Relaxed structures from a DFT study of an adatom of W on free-standing monolayer WS2 (2H) under 2% biaxial tension

They can include metastable forms and reference structures, such as a clean host or a free molecule. Learned potentials proposed many of the starting structures, and made any amorphous part.

A slab (S72W37, charge -2), relaxed in r2SCAN+rVV10:
109
Lattice="19.4003 0 0 -9.7001 16.8011 0 0 0 19" pbc="T T F"
S -0.002 2.222 7.797
S -7.777 15.687 7.799
S 7.79 15.697 7.806
S 3.257 1.88 7.972
S 6.484 1.874 7.96
S 9.705 1.872 7.959
S 12.926 1.876 7.962
S 16.147 1.886 7.973
S -1.64 4.743 7.967
S 1.648 4.74 7.965
S 4.866 4.677 7.961
S 8.093 4.672 7.96
S 11.318 4.672 7.962
S 14.543 4.679 7.964
S -3.235 7.491 7.961
S 0.004 7.495 7.958
S 3.244 7.491 7.959
S 6.474 7.469 7.96
S 9.706 7.465 7.963
S 12.936 7.469 7.963
S -4.83 10.254 7.962
S -1.607 10.273 7.962
S 1.616 10.273 7.96
S 4.842 10.254 7.958
S 8.089 10.255 7.964
S 11.324 10.255 7.966
S -6.412 13.009 7.969
S 6.425 13.012 7.961
S 9.707 13.039 7.976
S -3.207 13.056 7.959
S 0.004 13.063 7.96
S 3.216 13.057 7.955
S -4.771 15.857 7.966
S -1.591 15.864 7.959
S 1.601 15.865 7.957
S 4.781 15.857 7.959
W 0.017 0.01 8.375
W 3.336 0.001 9.503
W 6.51 0 9.499
W 9.705 0.006 9.498
W 12.901 0 9.498
W 16.074 0.005 9.495
W 4.865 2.808 9.497
W 8.096 2.805 9.498
W 11.313 2.805 9.498
W 14.543 2.81 9.501
W -1.662 2.887 9.502
W 1.669 2.887 9.503
W -3.246 5.638 9.502
W 3.255 5.637 9.499
W 6.478 5.608 9.498
W 9.705 5.602 9.499
W 12.931 5.609 9.501
W 0.005 5.652 9.502
W -4.848 8.401 9.503
W -1.609 8.414 9.502
W 1.62 8.414 9.501
W 4.859 8.401 9.499
W 8.087 8.394 9.5
W 11.323 8.394 9.502
W -6.44 11.17 9.504
W -3.217 11.199 9.503
W 0.006 11.203 9.501
W 3.229 11.2 9.498
W 6.451 11.172 9.499
W 9.706 11.189 9.503
W -8.03 13.917 9.504
W 8.042 13.917 9.496
W -4.802 13.978 9.503
W -1.603 13.996 9.501
W 1.614 13.996 9.498
W 4.814 13.98 9.497
W 0.007 0.002 10.627
S 3.264 1.884 11.025
S 6.484 1.876 11.035
S 9.704 1.872 11.037
S 12.924 1.875 11.036
S 16.148 1.883 11.027
S -1.639 4.741 11.038
S 1.649 4.742 11.037
S 4.867 4.676 11.035
S 8.092 4.671 11.036
S 11.316 4.671 11.037
S 14.543 4.678 11.039
S -3.234 7.49 11.043
S 0.006 7.496 11.045
S 3.245 7.49 11.041
S 6.474 7.467 11.038
S 9.704 7.463 11.038
S 12.936 7.467 11.042
S -4.83 10.253 11.044
S -1.605 10.273 11.042
S 1.618 10.274 11.04
S 4.84 10.254 11.04
S 8.086 10.254 11.038
S 11.323 10.254 11.041
S -6.413 13.01 11.041
S 6.425 13.011 11.033
S 9.704 13.043 11.029
S -3.204 13.057 11.046
S 0.007 13.064 11.04
S 3.218 13.058 11.04
S -4.768 15.857 11.038
S -1.59 15.866 11.041
S 1.601 15.865 11.039
S 4.781 15.859 11.032
S 0.007 2.223 11.201
S -7.769 15.695 11.203
S 7.791 15.7 11.198

A slab (S72W37, charge -2, net moment 2 μB), relaxed in r2SCAN+rVV10:
109
Lattice="19.4003 0 0 -9.7001 16.8011 0 0 0 19" pbc="T T F"
S -0.004 2.221 7.592
S 6.459 1.862 7.832
S 9.701 1.869 7.822
S 12.943 1.864 7.835
S 4.855 4.663 7.829
S 8.086 4.67 7.836
S 11.317 4.67 7.838
S 14.546 4.664 7.835
S -1.65 4.759 7.787
S 1.648 4.766 7.778
S -3.247 7.497 7.827
S -0.001 7.514 7.803
S 3.247 7.499 7.823
S -1.622 10.281 7.829
S 1.622 10.282 7.827
S 0.001 13.064 7.825
S -1.614 15.855 7.822
S 1.616 15.856 7.822
S 3.239 1.803 7.867
S 16.16 1.806 7.87
S 6.478 7.474 7.854
S 9.701 7.475 7.871
S 12.923 7.473 7.858
S -4.857 10.268 7.868
S 4.858 10.27 7.864
S 8.098 10.278 7.923
S 11.303 10.278 7.925
S -3.245 13.06 7.86
S 3.246 13.062 7.858
S -4.86 15.846 7.899
S 4.864 15.849 7.901
S -6.482 13.047 7.953
S 6.485 13.05 7.95
S -8.037 15.765 8.002
S 8.046 15.774 8.007
S 9.701 13.089 8.062
W 0.015 0.298 9.061
W -1.613 2.893 9.304
W 1.608 2.903 9.291
W 0.001 5.653 9.332
W 4.842 2.796 9.375
W 8.083 2.797 9.367
W 11.317 2.798 9.368
W 14.557 2.798 9.381
W -3.243 5.636 9.362
W 3.242 5.638 9.356
W 6.465 5.595 9.377
W 9.701 5.591 9.386
W 12.935 5.595 9.382
W -4.845 8.396 9.393
W -1.614 8.417 9.364
W 1.615 8.417 9.361
W 4.846 8.398 9.389
W 8.08 8.384 9.421
W 11.32 8.384 9.424
W -3.219 11.19 9.395
W 0.001 11.202 9.369
W 3.221 11.191 9.391
W -4.817 13.975 9.447
W -1.605 13.993 9.374
W 1.607 13.993 9.373
W 4.82 13.975 9.445
W -3.201 16.796 9.378
W 0.001 16.797 9.357
W 3.203 16.797 9.379
W -6.434 11.169 9.454
W 6.435 11.17 9.45
W 9.699 11.175 9.507
W -6.428 16.751 9.495
W 6.429 16.76 9.497
W -8.007 13.902 9.603
W 8.01 13.904 9.601
S 3.193 1.911 10.907
S 6.47 1.871 10.911
S 9.7 1.861 10.901
S 12.929 1.87 10.914
S 16.202 1.909 10.918
S 0.004 1.954 10.861
S -1.611 4.718 10.879
S 1.614 4.719 10.874
S 4.839 4.668 10.906
S 8.079 4.653 10.915
S 11.32 4.653 10.918
S 14.56 4.669 10.913
S 6.451 7.442 10.935
S 9.699 7.435 10.949
S 12.948 7.443 10.939
S -3.219 7.476 10.918
S 0.001 7.484 10.898
S 3.22 7.476 10.913
S -1.598 10.263 10.919
S 1.601 10.263 10.917
S -3.179 13.048 10.947
S 3.182 13.048 10.945
S 0.001 13.062 10.914
S -1.589 15.864 10.91
S 1.59 15.863 10.91
S -4.805 10.23 10.957
S 4.806 10.231 10.954
S 8.054 10.214 10.997
S 11.344 10.215 10.999
S -6.343 12.955 11.044
S 6.345 12.956 11.042
S -4.732 15.867 10.965
S 4.733 15.866 10.963
S 9.699 12.988 11.101
W 9.696 16.378 11.257
S -7.571 15.596 11.408
S 7.569 15.597 11.408

A slab (S72W37), relaxed in r2SCAN+rVV10:
109
Lattice="19.4003 0 0 -9.7001 16.8011 0 0 0 19" pbc="T T F"
S 0.008 1.921 6.925
S 3.24 1.891 6.95
S 12.927 1.891 6.95
S 16.159 1.921 6.926
S -8 15.797 6.869
S 4.767 15.797 6.869
S -4.817 15.853 6.938
S 1.584 15.853 6.938
S 8.084 15.906 6.908
S 6.472 1.881 6.962
S 9.695 1.881 6.962
S -1.617 4.673 6.994
S 1.631 4.661 6.998
S 4.856 4.689 6.99
S 8.084 4.692 6.989
S 11.311 4.689 6.99
S 14.536 4.661 6.998
S -3.238 7.453 7.003
S 0.005 7.453 7.003
S 3.243 7.473 7.006
S 6.472 7.491 7.008
S 9.695 7.491 7.008
S 12.924 7.472 7.006
S -4.852 10.249 6.992
S -1.617 10.243 6.988
S 1.619 10.249 6.992
S 4.868 10.283 7.004
S 8.084 10.296 7.012
S 11.299 10.283 7.004
S -6.457 13.038 6.964
S -3.227 13.042 6.964
S -0.006 13.042 6.964
S 3.224 13.038 6.964
S 6.51 13.108 7.001
S 9.657 13.108 7.001
S -1.617 15.859 6.951
W 0.099 0.013 8.37
W 16.068 0.013 8.37
W 6.475 -0.002 8.492
W 9.692 -0.002 8.492
W 1.622 2.773 8.512
W 4.856 2.805 8.51
W 8.084 2.809 8.511
W 11.311 2.805 8.51
W 14.546 2.773 8.513
W 17.784 2.788 8.507
W 0.005 5.584 8.542
W 3.24 5.601 8.543
W 6.47 5.614 8.539
W 9.697 5.614 8.539
W 12.927 5.601 8.543
W 16.162 5.584 8.542
W -1.617 8.385 8.541
W 1.619 8.393 8.544
W 4.856 8.417 8.549
W 11.311 8.417 8.55
W 14.548 8.393 8.544
W -6.465 11.198 8.53
W -3.231 11.189 8.524
W -0.002 11.189 8.524
W 3.231 11.198 8.53
W 6.477 11.242 8.546
W 9.69 11.242 8.546
W -8.073 13.998 8.491
W -4.84 13.992 8.495
W -1.617 13.992 8.501
W 1.607 13.992 8.495
W 4.84 13.998 8.491
W -6.441 16.797 8.456
W 3.208 16.797 8.456
W 8.084 8.426 8.553
W 8.084 14.145 8.551
S 3.248 1.839 10.034
S 12.919 1.839 10.034
S 6.47 1.86 10.044
S 9.697 1.86 10.044
S -6.459 13.078 10.047
S -3.231 13.068 10.049
S -0.002 13.068 10.049
S 3.226 13.078 10.047
S -8.057 15.871 9.983
S -4.846 15.867 10.023
S -1.617 15.865 10.037
S 1.613 15.867 10.023
S 4.824 15.871 9.983
S -0.061 1.791 10.095
S 16.228 1.79 10.095
S -1.617 4.645 10.07
S 1.623 4.634 10.072
S 14.544 4.634 10.072
S 4.857 4.659 10.073
S 8.084 4.665 10.072
S 11.31 4.659 10.073
S -3.235 7.452 10.084
S 0.002 7.452 10.084
S 3.239 7.469 10.087
S 6.469 7.48 10.09
S 9.698 7.48 10.09
S 12.928 7.469 10.087
S -4.847 10.268 10.075
S -1.617 10.261 10.072
S 1.614 10.268 10.075
S 4.855 10.297 10.084
S 8.083 10.307 10.093
S 11.312 10.297 10.084
S 6.481 13.156 10.068
S 9.686 13.156 10.068
W 8.084 16.636 10.323
S 8.084 15.5 12.131

A slab (S72W37), relaxed in HSE06:
109
Lattice="19.3326 0 0 -9.6663 16.7425 0 0 0 19" pbc="T T F"
S 0.01 1.915 6.919
S 3.23 1.885 6.943
S 12.882 1.885 6.943
S 16.101 1.915 6.919
S -7.972 15.742 6.865
S 4.751 15.742 6.865
S -4.8 15.797 6.929
S -1.611 15.803 6.942
S 1.579 15.797 6.929
S 8.056 15.849 6.908
S 6.45 1.874 6.954
S 9.661 1.874 6.954
S 1.625 4.644 6.991
S 14.486 4.644 6.992
S -1.611 4.654 6.987
S 4.839 4.673 6.981
S 8.056 4.676 6.98
S 11.272 4.673 6.981
S -3.226 7.426 6.995
S 0.005 7.426 6.995
S 3.233 7.447 6.998
S 12.879 7.447 6.998
S 6.45 7.465 7
S 9.661 7.465 7
S -4.836 10.213 6.984
S -1.611 10.207 6.98
S 1.614 10.213 6.983
S 4.853 10.249 6.998
S 11.258 10.249 6.998
S 8.056 10.261 7.006
S -6.435 12.993 6.957
S -3.215 12.997 6.955
S -0.006 12.997 6.955
S 3.214 12.993 6.957
S 6.491 13.065 7
S 9.62 13.065 7
W 0.099 0.015 8.363
W 16.012 0.015 8.363
W -6.415 16.738 8.444
W 3.194 16.739 8.444
W 1.618 2.763 8.503
W 4.84 2.795 8.497
W 8.056 2.799 8.498
W 11.271 2.795 8.497
W 14.494 2.763 8.503
W 17.722 2.776 8.497
W 0.005 5.564 8.53
W 3.229 5.581 8.53
W 6.448 5.594 8.526
W 9.664 5.594 8.526
W 12.882 5.581 8.531
W 16.106 5.564 8.53
W -1.611 8.355 8.528
W 1.614 8.364 8.531
W 4.84 8.387 8.537
W 8.056 8.396 8.541
W 11.272 8.387 8.537
W 14.498 8.364 8.531
W -3.22 11.149 8.51
W -0.001 11.149 8.51
W -6.441 11.16 8.518
W 3.22 11.16 8.518
W 6.456 11.203 8.537
W 9.655 11.203 8.537
W -8.043 13.949 8.481
W -4.822 13.943 8.482
W -1.611 13.943 8.487
W 1.601 13.943 8.482
W 4.822 13.949 8.481
W 8.056 14.096 8.548
W -3.213 16.741 8.478
W -0.008 16.741 8.478
S 3.24 1.831 10.018
S 12.871 1.831 10.018
S 6.449 1.853 10.026
S 9.662 1.853 10.026
S -6.434 13.032 10.031
S -3.219 13.023 10.031
S -0.002 13.023 10.031
S 3.213 13.032 10.031
S -8.024 15.817 9.968
S -4.827 15.812 10.006
S -1.611 15.809 10.019
S 1.606 15.812 10.006
S 4.803 15.817 9.968
S -0.058 1.784 10.078
S 16.17 1.784 10.078
S -1.611 4.627 10.054
S 1.619 4.62 10.056
S 4.841 4.643 10.056
S 8.056 4.649 10.054
S 11.27 4.643 10.056
S 14.492 4.62 10.056
S -3.223 7.427 10.067
S 0.002 7.427 10.066
S 3.228 7.443 10.07
S 12.884 7.443 10.07
S 6.447 7.453 10.073
S 9.665 7.453 10.073
S -4.829 10.232 10.058
S -1.611 10.226 10.053
S 1.608 10.232 10.058
S 4.838 10.261 10.068
S 8.056 10.269 10.079
S 11.273 10.261 10.068
S 6.455 13.109 10.056
S 9.657 13.109 10.055
W 8.056 16.574 10.323
S 8.056 15.459 12.135

A slab (S72W37, charge +2), relaxed in HSE06:
109
Lattice="19.3326 0 0 -9.6663 16.7425 0 0 0 19" pbc="T T F"
S 0 2.05 7.652
S -1.588 15.798 7.742
S 1.588 15.798 7.742
S 3.267 1.843 7.803
S 16.066 1.843 7.803
S 6.463 1.891 7.77
S 9.667 1.891 7.76
S 12.87 1.891 7.77
S -1.632 4.645 7.823
S 1.633 4.645 7.823
S 4.848 4.672 7.815
S 8.064 4.695 7.804
S 11.269 4.695 7.804
S 14.485 4.672 7.815
S -3.233 7.432 7.828
S 0 7.411 7.824
S 3.233 7.432 7.828
S 6.467 7.473 7.845
S 12.866 7.473 7.845
S -4.849 10.223 7.839
S -1.614 10.199 7.806
S 1.614 10.199 7.806
S 4.849 10.223 7.839
S -3.213 12.991 7.79
S 0 12.987 7.768
S 3.213 12.991 7.79
S -7.884 15.719 7.782
S 7.885 15.719 7.783
S -4.782 15.801 7.8
S 4.782 15.801 7.8
S 9.666 7.49 7.856
S 8.104 10.282 7.901
S 11.229 10.282 7.901
S -6.439 13.014 7.868
S 6.44 13.014 7.868
S 9.666 13.096 8.003
W 0 0.017 8.888
W 6.51 0.011 9.292
W 9.666 0.006 9.282
W 12.823 0.011 9.292
W 1.652 2.749 9.325
W 17.681 2.749 9.325
W 4.862 2.797 9.336
W 8.068 2.812 9.315
W 11.265 2.812 9.315
W 14.471 2.797 9.336
W 0 11.141 9.331
W -1.593 13.942 9.304
W 1.593 13.942 9.304
W 0 5.548 9.36
W 3.232 5.573 9.365
W 6.457 5.596 9.36
W 9.666 5.604 9.362
W 12.876 5.596 9.36
W 16.101 5.573 9.365
W -1.61 8.35 9.359
W 1.611 8.35 9.359
W 4.834 8.366 9.377
W 8.061 8.396 9.411
W 11.272 8.396 9.411
W 14.499 8.366 9.377
W -3.207 11.147 9.35
W 3.208 11.147 9.35
W -6.437 11.158 9.404
W 6.437 11.158 9.404
W -4.778 13.941 9.354
W 4.779 13.941 9.354
W -6.354 16.73 9.378
W 6.354 16.73 9.378
W 9.666 11.216 9.484
W -7.948 13.992 9.489
W 7.948 13.992 9.489
S 0 1.609 10.741
S 9.666 1.859 10.841
S -1.57 15.812 10.833
S 1.571 15.812 10.833
S 3.267 1.868 10.88
S 6.485 1.863 10.853
S 12.848 1.863 10.853
S 16.066 1.868 10.88
S -1.616 4.602 10.882
S 1.617 4.602 10.882
S 4.852 4.646 10.892
S 8.064 4.648 10.886
S 11.269 4.648 10.886
S 14.48 4.646 10.892
S -3.216 7.427 10.907
S 0 7.412 10.897
S 3.217 7.427 10.907
S 6.44 7.438 10.922
S 9.666 7.439 10.936
S 12.893 7.438 10.922
S -4.801 10.22 10.914
S -1.597 10.218 10.886
S 1.597 10.218 10.886
S 4.801 10.22 10.914
S -6.337 12.98 10.944
S -3.166 13.014 10.877
S 0 13.016 10.852
S 3.166 13.014 10.877
S 6.337 12.98 10.944
S -4.668 15.823 10.86
S 4.668 15.823 10.86
S 8.04 10.246 10.973
S 11.293 10.246 10.973
S 9.666 13.204 11.091
W 9.667 15.855 11.052
S -7.417 15.67 11.348
S 7.417 15.67 11.348

A slab (S72W37, charge +1, net moment 1 μB), relaxed in HSE06:
109
Lattice="19.3326 0 0 -9.6663 16.7425 0 0 0 19" pbc="T T F"
S 0.019 1.931 6.97
S 9.653 1.858 7.044
S 12.876 1.859 7.034
S 16.095 1.855 7.016
S 4.833 4.632 7.046
S 8.046 4.64 7.044
S 11.265 4.643 7.03
S -1.612 4.674 7.003
S 1.628 4.661 7.024
S 14.491 4.65 7.016
S -3.215 7.445 7.007
S 3.237 7.445 7.034
S 6.449 7.434 7.044
S 9.659 7.431 7.034
S 12.884 7.434 7.016
S 0.015 7.453 7.015
S -4.813 10.219 7.003
S -1.593 10.238 7.015
S 1.629 10.241 7.03
S 4.85 10.236 7.044
S 8.075 10.227 7.048
S 11.265 10.22 7.017
S -6.374 13.003 6.971
S -3.205 13.031 7.024
S 0.011 13.032 7.034
S 3.235 13.034 7.043
S 6.448 13.023 7.045
S 9.64 13 7.019
S -8.067 15.805 7.024
S -1.627 15.821 7.046
S 1.607 15.819 7.043
S 4.839 15.831 7.048
S 8.023 15.799 7.018
S 3.219 1.8 7.066
S 6.429 1.851 7.053
S -4.887 15.839 7.066
W 19.292 0.055 8.49
W -1.618 2.809 8.531
W -3.223 5.588 8.546
W 0.004 5.591 8.549
W -4.827 8.366 8.546
W -1.603 8.375 8.55
W -6.431 11.145 8.531
W -3.211 11.159 8.549
W 11.305 13.89 8.491
W 9.658 0.001 8.582
W 12.885 0.008 8.581
W 16.119 0.024 8.577
W 1.608 2.797 8.56
W 4.821 2.773 8.591
W 8.045 2.784 8.587
W 11.27 2.79 8.575
W 14.494 2.796 8.561
W 3.227 5.583 8.573
W 6.441 5.573 8.583
W 9.663 5.574 8.575
W 12.885 5.578 8.557
W 1.62 8.377 8.564
W 4.842 8.372 8.578
W 8.06 8.364 8.582
W 11.28 8.363 8.561
W 0.01 11.166 8.564
W 3.234 11.168 8.576
W 6.46 11.165 8.585
W 9.692 11.157 8.578
W -4.829 13.946 8.56
W -1.606 13.954 8.573
W 1.617 13.959 8.578
W 4.844 13.963 8.585
W 8.055 13.952 8.579
W -6.523 16.697 8.628
W -3.243 16.74 8.591
S 3.186 1.846 10.119
S -0.012 1.889 10.067
S 6.433 1.853 10.131
S 9.662 1.86 10.12
S 12.888 1.871 10.111
S 16.115 1.894 10.095
S 4.824 4.645 10.119
S 8.053 4.647 10.12
S -1.612 4.66 10.08
S 1.606 4.66 10.097
S 11.28 4.652 10.108
S 14.502 4.66 10.091
S -3.217 7.444 10.085
S 0.002 7.446 10.092
S 3.223 7.445 10.109
S 6.446 7.435 10.119
S 9.676 7.435 10.111
S 12.898 7.438 10.091
S -4.824 10.225 10.08
S -1.606 10.23 10.092
S 1.617 10.235 10.105
S 4.842 10.234 10.116
S 8.074 10.227 10.116
S 11.309 10.219 10.095
S -6.424 12.995 10.067
S -3.216 13.012 10.097
S 0.005 13.02 10.109
S 3.229 13.028 10.116
S 6.446 13.023 10.122
S -4.863 15.787 10.118
S -1.62 15.807 10.119
S 1.607 15.816 10.118
S 4.838 15.831 10.115
S 9.663 13.059 10.174
S 8.085 15.791 10.173
W -8.838 15.362 10.489
S -7.584 16.088 12.03

A slab (S72W37, charge +2), relaxed in r2SCAN+rVV10:
109
Lattice="19.4003 0 0 -9.7001 16.8011 0 0 0 19" pbc="T T F"
S 0 2.059 7.645
S -1.592 15.854 7.742
S 1.593 15.854 7.742
S 3.28 1.85 7.801
S 16.12 1.85 7.801
S 6.487 1.898 7.77
S 9.7 1.898 7.761
S 12.914 1.898 7.77
S -1.639 4.665 7.822
S 1.639 4.665 7.821
S 4.866 4.688 7.816
S 8.092 4.712 7.805
S 11.309 4.712 7.805
S 14.535 4.688 7.816
S 0 7.439 7.824
S -3.244 7.459 7.829
S 3.245 7.459 7.829
S 6.489 7.5 7.845
S 12.911 7.5 7.845
S -1.619 10.235 7.807
S 1.619 10.235 7.807
S -4.864 10.259 7.839
S 4.865 10.259 7.839
S -3.222 13.037 7.79
S 0 13.033 7.769
S 3.223 13.037 7.79
S -7.912 15.776 7.776
S 7.912 15.776 7.776
S -4.794 15.857 7.799
S 4.795 15.857 7.799
S 9.7 7.516 7.856
S 8.13 10.317 7.899
S 11.27 10.317 7.899
S -6.459 13.057 7.864
S 6.459 13.057 7.864
S 9.7 13.144 8.002
W 0 0.018 8.867
W 6.535 0.012 9.297
W 9.7 0.008 9.288
W 12.866 0.012 9.297
W 1.658 2.761 9.326
W 4.88 2.807 9.34
W 8.097 2.822 9.321
W 11.304 2.822 9.321
W 14.521 2.807 9.34
W 17.742 2.761 9.326
W 0 11.181 9.337
W -1.598 13.991 9.309
W 1.598 13.991 9.309
W 0 5.569 9.363
W 3.244 5.593 9.369
W 6.48 5.615 9.366
W 9.7 5.624 9.368
W 12.921 5.615 9.366
W 16.157 5.593 9.37
W -1.616 8.379 9.364
W 1.616 8.379 9.364
W 4.851 8.395 9.382
W 8.09 8.426 9.416
W 11.31 8.426 9.416
W 14.55 8.395 9.382
W -6.459 11.195 9.407
W -3.218 11.186 9.355
W 3.219 11.186 9.355
W 6.46 11.195 9.407
W -4.794 13.992 9.356
W 4.794 13.992 9.357
W -6.376 16.787 9.379
W 6.376 16.787 9.379
W 9.7 11.257 9.484
W -7.972 14.045 9.491
W 7.972 14.045 9.491
S 0 1.616 10.74
S -1.575 15.868 10.843
S 1.576 15.868 10.843
S 3.276 1.873 10.886
S 6.507 1.871 10.863
S 9.7 1.867 10.852
S 12.894 1.871 10.863
S 16.125 1.873 10.886
S -1.62 4.616 10.89
S 1.621 4.616 10.889
S 4.869 4.661 10.902
S 8.092 4.665 10.896
S 11.309 4.665 10.897
S 14.532 4.662 10.902
S 0 7.438 10.906
S -3.228 7.452 10.917
S 3.228 7.452 10.916
S 6.464 7.465 10.931
S 9.7 7.467 10.945
S 12.937 7.465 10.931
S -4.818 10.256 10.923
S -1.603 10.254 10.896
S 1.603 10.254 10.896
S 4.819 10.256 10.923
S -6.361 13.025 10.948
S 6.361 13.025 10.948
S -3.178 13.06 10.885
S 0 13.062 10.862
S 3.178 13.06 10.886
S -4.682 15.879 10.868
S 4.683 15.879 10.868
S 8.071 10.285 10.98
S 11.329 10.285 10.98
W 9.7 15.921 11.04
S 9.7 13.26 11.095
S -7.45 15.729 11.355
S 7.45 15.729 11.355

A slab (S72W37, charge +2), relaxed in rev-vdW-DF2:
109
Lattice="19.4202 0 0 -9.7101 16.8184 0 0 0 19" pbc="T T F"
S 0 2.061 7.63
S 9.71 1.902 7.741
S -7.919 15.79 7.748
S 7.919 15.79 7.748
S -1.594 15.871 7.722
S 1.594 15.871 7.722
S 3.28 1.85 7.785
S 6.492 1.902 7.751
S 12.928 1.902 7.751
S 16.14 1.85 7.785
S -1.64 4.669 7.807
S 1.64 4.669 7.807
S 4.869 4.693 7.8
S 8.1 4.718 7.787
S 11.32 4.718 7.787
S 14.551 4.693 7.8
S 0 7.447 7.809
S -3.248 7.466 7.814
S 3.248 7.466 7.814
S 6.496 7.509 7.829
S 9.71 7.525 7.84
S 12.924 7.509 7.829
S -1.621 10.246 7.791
S 1.621 10.246 7.791
S -4.87 10.27 7.823
S 4.87 10.27 7.823
S 0 13.047 7.75
S -6.466 13.072 7.847
S -3.227 13.051 7.772
S 3.227 13.051 7.772
S 6.466 13.072 7.847
S -4.802 15.874 7.78
S 4.802 15.874 7.78
S 8.139 10.329 7.883
S 11.281 10.329 7.883
S 9.71 13.162 7.988
W 0 0.013 8.861
W 6.542 0.015 9.288
W 9.71 0.009 9.279
W 12.878 0.015 9.288
W 1.657 2.762 9.323
W 4.884 2.809 9.335
W 8.105 2.826 9.313
W 11.315 2.826 9.313
W 14.536 2.809 9.335
W 17.764 2.762 9.323
W 0 11.194 9.332
W -1.6 14.008 9.302
W 1.6 14.008 9.302
W 0 5.575 9.36
W 3.247 5.598 9.366
W 6.486 5.621 9.361
W 9.71 5.63 9.362
W 12.934 5.621 9.361
W 16.173 5.598 9.366
W -1.618 8.389 9.36
W 1.618 8.389 9.36
W 4.856 8.405 9.379
W 8.098 8.435 9.412
W 11.322 8.435 9.412
W 14.564 8.405 9.379
W -6.467 11.209 9.403
W -3.223 11.199 9.351
W 3.223 11.199 9.351
W 6.467 11.209 9.403
W -4.799 14.009 9.351
W 4.799 14.009 9.351
W -6.39 16.801 9.372
W 6.39 16.801 9.372
W 9.71 11.271 9.48
W -7.977 14.066 9.488
W 7.977 14.066 9.488
S 0 1.615 10.746
S -1.577 15.886 10.847
S 1.577 15.886 10.847
S 3.277 1.873 10.893
S 6.514 1.872 10.868
S 9.71 1.869 10.856
S 12.906 1.872 10.868
S 16.143 1.873 10.893
S -1.622 4.62 10.898
S 1.622 4.62 10.898
S 4.874 4.665 10.909
S 8.1 4.669 10.903
S 11.32 4.669 10.903
S 14.546 4.665 10.909
S 0 7.447 10.915
S -3.232 7.46 10.925
S 3.231 7.46 10.925
S 6.471 7.473 10.939
S 12.95 7.473 10.939
S -4.823 10.268 10.931
S -1.605 10.267 10.903
S 1.605 10.267 10.903
S 4.823 10.268 10.931
S -3.181 13.077 10.892
S 0 13.078 10.867
S 3.181 13.077 10.892
S -4.687 15.899 10.871
S 4.687 15.899 10.871
S 9.71 7.474 10.953
S 8.079 10.297 10.988
S 11.341 10.297 10.988
S -6.366 13.042 10.957
S 6.366 13.042 10.957
W 9.711 15.91 11.045
S 9.71 13.272 11.101
S -7.447 15.747 11.37
S 7.447 15.746 11.369

A slab (S72W37, charge +1, net moment 1 μB), relaxed in rev-vdW-DF2:
109
Lattice="19.4202 0 0 -9.7101 16.8184 0 0 0 19" pbc="T T F"
S 0 2.073 7.639
S -1.592 15.869 7.74
S 1.592 15.869 7.74
S 3.288 1.851 7.804
S 6.495 1.904 7.771
S 9.71 1.905 7.761
S 12.925 1.904 7.771
S 16.132 1.851 7.804
S -1.642 4.667 7.824
S 1.642 4.667 7.824
S 4.872 4.698 7.819
S 8.102 4.725 7.81
S 11.319 4.725 7.81
S 14.548 4.698 7.819
S 0 7.442 7.826
S -3.247 7.465 7.833
S 3.247 7.465 7.833
S -1.62 10.241 7.809
S 1.62 10.241 7.809
S -4.867 10.267 7.849
S 4.867 10.267 7.849
S -3.22 13.046 7.793
S 0 13.041 7.768
S 3.22 13.046 7.793
S -7.897 15.785 7.803
S 7.897 15.785 7.803
S -4.79 15.866 7.803
S 4.79 15.867 7.803
S 6.499 7.516 7.855
S 9.71 7.537 7.87
S 12.921 7.516 7.855
S 8.144 10.347 7.923
S 11.276 10.347 7.923
S -6.455 13.067 7.882
S 6.455 13.067 7.882
S 9.71 13.207 8.071
W 0 0.018 8.868
W 6.548 0.014 9.308
W 9.71 0.01 9.297
W 12.872 0.014 9.308
W 1.656 2.758 9.336
W 8.106 2.83 9.333
W 11.314 2.83 9.333
W 17.764 2.758 9.336
W 0 11.188 9.35
W -1.595 14.004 9.32
W 1.595 14.004 9.32
W 4.887 2.814 9.353
W 14.533 2.814 9.353
W 0 5.571 9.376
W 3.247 5.597 9.384
W 6.487 5.626 9.382
W 9.71 5.637 9.386
W 12.933 5.626 9.382
W 16.174 5.597 9.384
W -4.852 8.401 9.401
W -1.616 8.384 9.379
W 1.616 8.384 9.379
W 4.852 8.401 9.401
W 8.097 8.444 9.441
W 11.323 8.444 9.441
W -6.453 11.207 9.435
W -3.215 11.195 9.372
W 3.215 11.195 9.372
W 6.454 11.207 9.435
W -4.783 13.997 9.381
W 4.783 13.997 9.381
W -6.355 16.814 9.401
W 6.355 16.814 9.401
W 9.71 11.29 9.524
W -7.916 14.062 9.562
W 7.916 14.062 9.562
S 0 1.586 10.744
S 3.284 1.88 10.915
S 6.516 1.874 10.886
S 9.71 1.87 10.874
S 12.905 1.874 10.886
S 16.137 1.88 10.915
S -1.621 4.613 10.913
S 1.621 4.613 10.913
S 4.875 4.668 10.928
S 8.1 4.672 10.923
S 11.32 4.672 10.923
S 14.546 4.668 10.928
S 0 7.44 10.932
S -3.227 7.455 10.945
S 3.227 7.455 10.945
S -1.6 10.26 10.923
S 1.6 10.26 10.923
S -3.163 13.07 10.916
S 0 13.073 10.886
S 3.163 13.07 10.916
S -4.669 15.897 10.899
S -1.572 15.885 10.865
S 1.572 15.885 10.865
S 4.669 15.897 10.899
S 6.468 7.475 10.962
S 9.71 7.48 10.978
S 12.952 7.475 10.962
S -4.81 10.259 10.956
S 4.81 10.259 10.956
S 8.075 10.304 11.021
S 11.345 10.304 11.021
S -6.317 13.019 11.008
S 6.317 13.019 11.008
W 9.71 15.875 11.032
S 9.71 13.288 11.145
S -7.428 15.729 11.361
S 7.428 15.729 11.361
